Relaxed structures: amorphous SiO2/HfO2 with an oxide layer of 75% Ta and 25% W

Each slab has the added oxide between SiO2 below and HfO2 above. Learned potentials melted, quenched and relaxed it. DFT then relaxed only its middle, for up to 12 steps.

A slab (Hf24O117Si24Ta6W2), relaxed in r2SCAN:
173
Lattice="10.5 0 0 0 10.5 0 0 0 30" pbc="T T F"
O 8.124 0.929 5.225
O 9.106 3.44 5.425
O 7.974 6.078 5.369
O 7.489 8.835 5.442
O 5.513 0.102 5.538
O 0.269 1.223 5.497
Si 9.298 1.867 5.863
Si 7.098 10.354 5.887
O 2.879 0.58 6.037
O 4.642 2.486 6.13
Si 8.251 4.642 6.147
Si 7.268 7.373 6.122
O 5.643 7.14 6.162
O 6.774 4.021 6.347
O 1.047 9.253 6.302
Si 1.318 0.357 6.417
Si 4.408 0.924 6.421
O 4.247 4.987 6.384
O 2.831 7.26 6.481
Si 5.257 3.793 6.816
Si 4.265 6.544 6.804
Si 1.547 7.996 7.208
O 7.22 0.104 7.498
O 9.171 1.807 7.483
O 9.016 5.047 7.537
O 0.276 7.023 7.49
O 8.074 7.434 7.556
O 4.71 0.629 8.011
O 1.049 0.831 7.954
Si 9.333 6.546 8.111
O 5.75 8.758 8.315
O 5.366 3.629 8.429
O 4.401 6.579 8.426
Si 10.263 1.562 8.636
O 2.059 8.61 8.615
Si 6.03 10.327 8.552
O 2.837 3.448 8.988
Si 5.144 7.677 9.345
O 0.289 2.883 9.396
Si 4.312 3.743 9.626
O 9.538 0.617 9.706
O 9.368 6.505 9.725
O 6.322 0.203 10.077
Si 1.706 3.063 10.137
Si 2.503 8.421 10.149
O 4.103 8.486 10.266
O 4.09 5.144 10.418
O 6.222 7.104 10.389
O 2.074 6.924 10.579
O 4.742 2.695 10.774
O 9.798 8.822 10.774
O 2.085 1.738 11.027
O 1.653 4.361 11.107
Si 9.455 7.29 11.132
O 2.018 9.595 11.117
Si 9.531 10.375 11.125
Si 2.717 5.579 11.195
Si 6.594 0.073 11.671
O 8.171 0.096 11.916
Si 1.702 0.441 11.938
Si 6.501 7.548 11.936
O 8.099 7.278 12.04
O 0.111 0.493 12.134
O 0.027 6.681 12.183
O 6.116 9.11 12.193
Si 5.037 2.628 12.363
O 6.016 1.337 12.493
O 3.24 5.777 12.697
O 5.466 4.11 12.894
O 5.716 6.674 13.027
O 3.763 2.295 13.275
Si 4.687 5.476 13.38
O 2.286 0.295 13.47
Ta 10.165 6.7 14.069
O 9.555 4.956 14.254
O 0.535 8.588 14.282
O 1.564 3.25 14.573
Ta 2.747 1.913 14.813
O 8.574 7.515 14.82
O 4.244 5.429 14.928
O 3.529 8.542 14.91
Ta 1.929 9.435 15.1
O 0.925 6.23 15.334
O 9.85 2.477 15.7
O 1.318 0.757 15.797
Hf 0.251 4.299 15.768
O 3.849 0.394 15.9
O 6.505 2.287 15.899
O 3.921 2.889 16.033
O 8.762 10.196 16.104
O 6.146 8.351 16.202
Ta 7.969 8.543 16.217
O 5.931 4.919 16.825
Ta 3.926 5.191 16.771
Hf 4.327 8.979 16.808
Hf 10.003 1.092 16.915
W 5.103 1.652 17.023
O 2.129 4.363 16.996
O 9.078 4.488 17.04
O 2.04 8.937 16.99
Ta 7.298 3.658 17.084
O 3.828 6.95 17.3
O 5.698 0.039 17.511
O 8.788 7.801 17.726
O 8.444 2.091 17.952
O 5.915 2.75 18.213
O 3.664 1.704 18.441
O 0.546 2.057 18.584
O 3.916 4.567 18.761
O 0.173 9.941 18.802
O 3.799 9.468 18.858
Hf 2.338 3.257 19.019
O 7.622 4.388 18.994
O 0.606 4.546 19.038
O 7.846 9.916 18.964
Hf 1.973 8.642 19.051
Hf 9.41 3.418 19.215
W 9.107 8.674 19.414
O 0.195 7.51 19.502
O 5.722 6.771 19.851
O 2.515 6.966 20.104
Hf 4.056 0.516 20.287
Hf 0.496 0.772 20.429
O 5.642 1.726 20.428
Hf 4.164 5.748 20.386
O 8.288 7.461 20.398
Hf 7.232 0.678 20.515
O 2.267 1.805 20.528
O 9.203 1.848 20.548
Hf 7.236 5.661 20.458
Hf 0.74 5.828 20.509
O 2.058 9.768 20.791
O 2.318 4.49 20.893
O 9.331 4.767 20.898
O 5.7 4.515 21.039
O 9.409 9.742 20.976
O 5.767 9.814 20.955
O 0.498 0.46 22.577
O 3.998 0.467 22.573
O 7.498 0.467 22.575
O 0.502 5.71 22.58
O 3.999 5.718 22.578
O 7.497 5.719 22.581
O 0.5 3.184 22.771
O 3.999 3.192 22.774
O 7.502 3.193 22.768
O 0.498 8.434 22.762
O 3.999 8.44 22.776
O 7.498 8.441 22.774
Hf 2.249 4.305 23.063
Hf 5.75 4.309 23.059
Hf 9.252 4.307 23.062
Hf 2.248 9.554 23.055
Hf 5.748 9.557 23.061
Hf 9.249 9.556 23.056
Hf 0.498 1.716 24.162
Hf 3.998 1.719 24.159
Hf 7.499 1.723 24.158
Hf 0.499 6.971 24.16
Hf 3.998 6.969 24.164
Hf 7.498 6.972 24.165
O 2.247 0.424 24.527
O 5.746 0.429 24.53
O 9.247 0.426 24.529
O 2.251 5.676 24.535
O 5.747 5.678 24.533
O 9.249 5.678 24.533
O 2.247 2.866 24.591
O 5.751 2.869 24.583
O 9.249 2.868 24.588
O 2.244 8.119 24.586
O 5.749 8.12 24.592
O 9.252 8.121 24.585

A slab (Hf24O117Si24Ta6W2), relaxed in r2SCAN:
173
Lattice="10.5 0 0 0 10.5 0 0 0 30" pbc="T T F"
O 7.371 4.934 5.291
O 4.651 5.591 5.263
O 1.428 1.684 5.538
O 9.384 2.866 5.533
O 2.756 3.813 5.499
O 6.246 7.569 5.477
O 9.777 0.232 5.802
Si 6.162 5.963 5.78
O 4.251 1.66 5.965
Si 10.389 1.69 6.106
O 6.855 2.518 6.143
Si 8.045 3.649 6.119
Si 3.29 5.213 6.082
O 2.093 6.323 6.094
O 6.211 10.37 6.104
Si 2.782 2.344 6.187
O 8.3 8.687 6.251
O 0.492 8.458 6.441
Si 6.706 8.83 6.423
Si 5.757 1.38 6.578
Si 9.676 9.382 6.686
Si 1.117 7.121 7.132
O 6.214 5.723 7.385
O 8.59 4.231 7.559
O 3.717 4.89 7.612
O 10.267 6.33 7.618
O 10.495 1.789 7.738
O 2.528 2.356 7.805
O 6.161 8.542 7.92
O 5.701 1.542 8.191
O 9.468 9.701 8.257
O 0.676 4.146 8.423
Si 9.78 4.975 8.384
Si 5.046 5.304 8.417
O 2.06 7.514 8.403
Si 1.121 2.605 8.579
O 4.704 6.654 9.237
O 5.561 4.032 9.274
Si 5.467 8.093 9.26
Si 5.423 2.425 9.532
O 4.498 9.329 9.685
Si 9.75 9.362 9.777
O 9.236 5.352 9.911
Si 1.677 7.811 9.963
O 0.847 9.212 9.989
O 1.353 1.968 10.054
O 3.941 2.219 10.109
O 9.147 7.916 10.165
O 6.587 7.899 10.382
O 0.861 6.555 10.556
O 9.072 0 10.688
O 6.415 1.946 10.724
Si 2.69 1.694 10.948
Si 9.773 6.596 10.856
O 2.823 8.014 11.061
Si 3.801 9.288 11.158
O 3.005 0.166 11.41
Si 6.381 8.092 11.959
O 4.931 8.79 12.211
Si 8.582 10.327 12.22
Si 6.643 2.057 12.331
O 2.487 2.572 12.28
O 7.433 9.208 12.408
O 9.818 3.857 12.467
O 9.637 6.926 12.493
O 6.529 6.598 12.604
O 8.023 1.27 12.686
O 6.612 3.647 12.723
O 9.81 9.624 13.033
O 5.481 1.285 13.205
O 4.034 4.406 13.39
Ta 5.75 5.132 13.618
Si 2.897 3.263 13.663
Si 9.694 8.115 13.652
W 10.239 3.84 14.124
O 3.511 9.683 14.209
O 1.598 4.027 14.26
O 4.975 6.767 14.575
O 8.41 8.05 14.645
O 3.386 2.12 14.705
O 9.771 2.319 14.736
O 0.487 8.031 14.673
Ta 4.604 0.652 14.806
O 5.945 9.449 14.938
O 9.252 5.167 15.009
O 6.29 4.478 15.254
Ta 4.278 8.302 15.349
O 5.822 1.659 16.017
O 2.682 7.493 15.973
Ta 7.181 8.357 16.078
W 1.029 8.152 16.487
O 3.954 10.207 16.567
Ta 5.98 3.313 16.814
Ta 9.124 5.37 16.935
O 7.656 6.729 16.87
O 10.324 6.999 17.022
O 5.303 8.128 17.039
O 0.509 9.758 16.976
O 4.343 4.026 17.184
O 7.839 9.625 17.158
O 7.759 4.038 17.339
O 0.158 4.37 17.279
O 1.976 8.204 18.335
Hf 4.081 9.534 18.467
O 6.07 2.76 18.744
O 2.346 2.981 18.965
O 2.372 5.515 19.008
O 9.11 5.675 18.971
O 5.81 10.426 19.022
O 2.487 0.162 19.057
O 9.454 0.433 19.074
O 9.447 8.422 19.12
Hf 3.987 4.251 19.198
O 5.84 5.361 19.158
Hf 7.832 9.674 19.203
O 9.363 3.197 19.27
Hf 0.699 4.157 19.274
Hf 0.628 9.626 19.266
Hf 7.587 4.163 19.515
O 4.197 7.959 19.905
O 7.329 8.02 20.29
Hf 2.389 6.932 20.398
Hf 5.815 1.465 20.518
Hf 2.459 1.61 20.535
Hf 9.379 6.957 20.505
Hf 9.424 1.732 20.613
O 4.231 2.813 20.619
Hf 5.789 6.776 20.555
O 0.775 8.101 20.693
O 0.72 2.777 20.833
O 7.496 2.74 20.898
O 0.54 5.574 20.87
O 0.666 0.286 20.983
O 7.631 0.253 20.962
O 4.028 5.589 21.002
O 7.642 5.579 21.046
O 4.141 0.324 21.056
O 2.366 1.452 22.659
O 5.861 1.451 22.653
O 9.37 1.454 22.651
O 2.367 6.701 22.655
O 5.864 6.702 22.655
O 9.367 6.704 22.653
O 2.365 4.179 22.849
O 5.862 4.18 22.844
O 9.363 4.182 22.846
O 2.367 9.427 22.847
O 9.366 9.434 22.847
O 5.863 9.43 22.851
Hf 0.618 0.05 23.14
Hf 4.114 0.048 23.144
Hf 7.614 0.047 23.138
Hf 0.613 5.298 23.139
Hf 4.113 5.299 23.14
Hf 7.613 5.299 23.138
Hf 2.364 2.714 24.241
Hf 5.862 2.713 24.234
Hf 9.364 2.712 24.233
Hf 2.365 7.963 24.238
Hf 5.864 7.962 24.239
Hf 9.365 7.965 24.235
O 0.614 1.424 24.61
O 4.115 1.425 24.613
O 7.615 1.424 24.604
O 0.615 6.675 24.607
O 4.114 6.674 24.61
O 7.616 6.674 24.607
O 0.612 3.865 24.664
O 4.114 3.866 24.666
O 7.611 3.863 24.66
O 0.615 9.117 24.665
O 4.113 9.115 24.671
O 7.615 9.115 24.664

A slab (Hf24O117Si24Ta6W2), relaxed in r2SCAN:
173
Lattice="10.5 0 0 0 10.5 0 0 0 30" pbc="T T F"
O 0.847 8.879 5.127
O 0.932 1.259 5.343
O 0.265 6.257 5.454
O 2.784 7.264 5.469
Si 1.23 7.497 5.897
O 1.045 3.868 6.048
Si 0.783 10.255 5.978
O 8.918 4.305 6.116
O 5.348 8.243 6.079
O 4.71 5.647 6.207
Si 4.135 7.156 6.326
Si 10.377 4.962 6.361
Si 1.398 2.364 6.472
O 9.794 10.191 6.574
O 8.168 1.87 6.698
O 2.973 2.084 6.773
O 4.761 0.127 6.864
O 6.418 3.913 6.894
O 2.071 10.156 6.996
Si 7.937 3.423 7.071
Si 5.804 9.42 7.147
O 7.31 9.97 7.079
Si 8.584 0.428 7.322
Si 3.33 0.616 7.403
Si 5.347 4.935 7.523
O 1.03 7.616 7.527
O 0.608 2.029 7.853
O 10.328 5.417 7.923
O 3.703 7.353 7.885
O 4.253 4.157 8.432
O 5.888 6.121 8.545
O 8.192 3.64 8.645
Si 0.256 6.779 8.692
O 5.713 8.797 8.651
O 9.165 0.664 8.843
Si 4.938 7.411 8.942
O 3.46 0.611 9.01
Si 10.414 1.651 9.267
O 9.515 7.446 9.475
O 1.414 6.523 9.845
Si 4.363 3.467 9.924
O 5.496 2.29 10.026
O 1.036 0.876 10.131
O 10.054 2.98 10.145
Si 8.62 3.762 10.18
Si 2.615 1.204 10.264
O 2.917 2.801 10.275
O 4.138 7.033 10.273
O 8.506 5.332 10.608
O 7.237 7.949 10.596
Si 8.559 6.966 10.71
Si 2.607 6.983 10.834
O 6.992 0.27 11.038
O 4.749 4.543 11.078
Si 6.489 1.821 11.249
O 7.718 2.873 11.178
O 2.394 8.509 11.343
O 5.02 9.168 11.379
Si 6.62 9.232 11.457
O 3.148 0.5 11.606
Si 3.552 9.474 11.954
O 2.769 5.954 12.091
O 9.099 7.285 12.22
Si 4.162 5.196 12.448
O 5.751 1.987 12.679
O 7.13 8.923 12.967
O 5.24 6.167 13.202
O 3.988 4.002 13.528
Si 8.232 7.842 13.487
O 3.621 9.281 13.55
O 9.051 1.038 14.059
Ta 5.297 2.89 14.342
O 7.307 3.058 14.281
O 7.529 6.63 14.321
O 1.263 10.468 14.3
O 3.92 1.513 14.384
O 9.232 8.701 14.43
Si 5.997 6.169 14.658
O 9.972 3.702 14.751
Ta 10.097 10.294 15.035
Ta 3.169 10.456 14.977
W 8.785 2.588 15.194
O 5.837 4.71 15.408
O 5.382 7.298 15.66
O 4.883 10.157 16.089
O 5.441 2.291 16.218
O 2.814 8.879 16.163
O 0.227 6.005 16.315
O 9.797 1.253 16.396
O 2.424 3.411 16.546
O 3.356 5.71 16.516
O 2.37 0.786 16.593
O 0.07 9.174 16.609
O 7.396 0.352 16.755
Ta 3.876 7.411 16.829
O 8.062 3.158 16.875
Ta 10.158 7.372 17.392
W 5.761 0.311 17.519
Hf 1.684 5.069 17.503
O 8.312 7.328 17.519
Hf 6.048 3.688 17.569
O 1.897 7.427 17.733
Hf 1.693 9.754 17.88
Ta 2.581 2.248 17.966
Hf 8.617 1.433 18.235
O 4.154 0.85 18.451
O 4.271 3.277 18.517
O 1.014 0.985 18.605
O 6.574 1.915 18.64
O 1.197 3.456 18.636
O 5.718 5.429 18.619
O 4.47 7.603 18.572
O 6.008 9.468 18.688
O 0.148 6.073 18.866
O 0.233 8.671 18.998
Hf 7.132 6.872 19.131
O 2.733 5.515 19.348
O 8.535 10.34 19.394
O 9.314 2.581 19.597
O 8.027 5.181 19.559
O 2.725 9.28 19.57
Hf 1.86 7.332 19.812
O 2.704 2.13 20.202
Hf 4.635 2.084 20.361
Hf 0.591 2.195 20.363
Hf 4.462 5.635 20.362
O 8.484 7.508 20.448
Hf 4.554 8.959 20.396
Hf 9.622 5.588 20.599
Hf 9.584 9.237 20.574
O 5.827 7.273 20.778
O 5.316 0.277 20.997
O 5.327 3.885 20.996
O 0.333 0.288 21.093
O 0.406 4.087 21.107
O 0.378 7.301 21.135
O 3.387 7.321 21.051
O 4.381 2.116 22.685
O 9.628 2.114 22.681
O 4.376 5.608 22.687
O 9.625 5.608 22.689
O 4.379 9.107 22.688
O 9.628 9.105 22.687
O 1.654 2.111 22.882
O 6.905 2.109 22.877
O 1.651 5.61 22.89
O 6.902 5.608 22.884
O 1.653 9.107 22.885
O 6.903 9.108 22.882
Hf 0.542 0.359 23.169
Hf 5.791 0.359 23.171
Hf 0.538 3.859 23.174
Hf 5.788 3.858 23.17
Hf 0.539 7.359 23.177
Hf 5.788 7.357 23.171
Hf 3.126 2.11 24.269
Hf 8.375 2.11 24.266
Hf 3.125 5.608 24.274
Hf 8.373 5.607 24.272
Hf 3.124 9.107 24.272
Hf 8.374 9.107 24.27
O 4.419 0.361 24.641
O 9.667 0.361 24.636
O 4.417 3.858 24.643
O 9.667 3.858 24.646
O 4.416 7.358 24.642
O 9.666 7.359 24.647
O 1.978 0.36 24.695
O 7.228 0.361 24.695
O 1.976 3.857 24.701
O 7.226 3.858 24.695
O 1.976 7.361 24.705
O 7.226 7.359 24.698
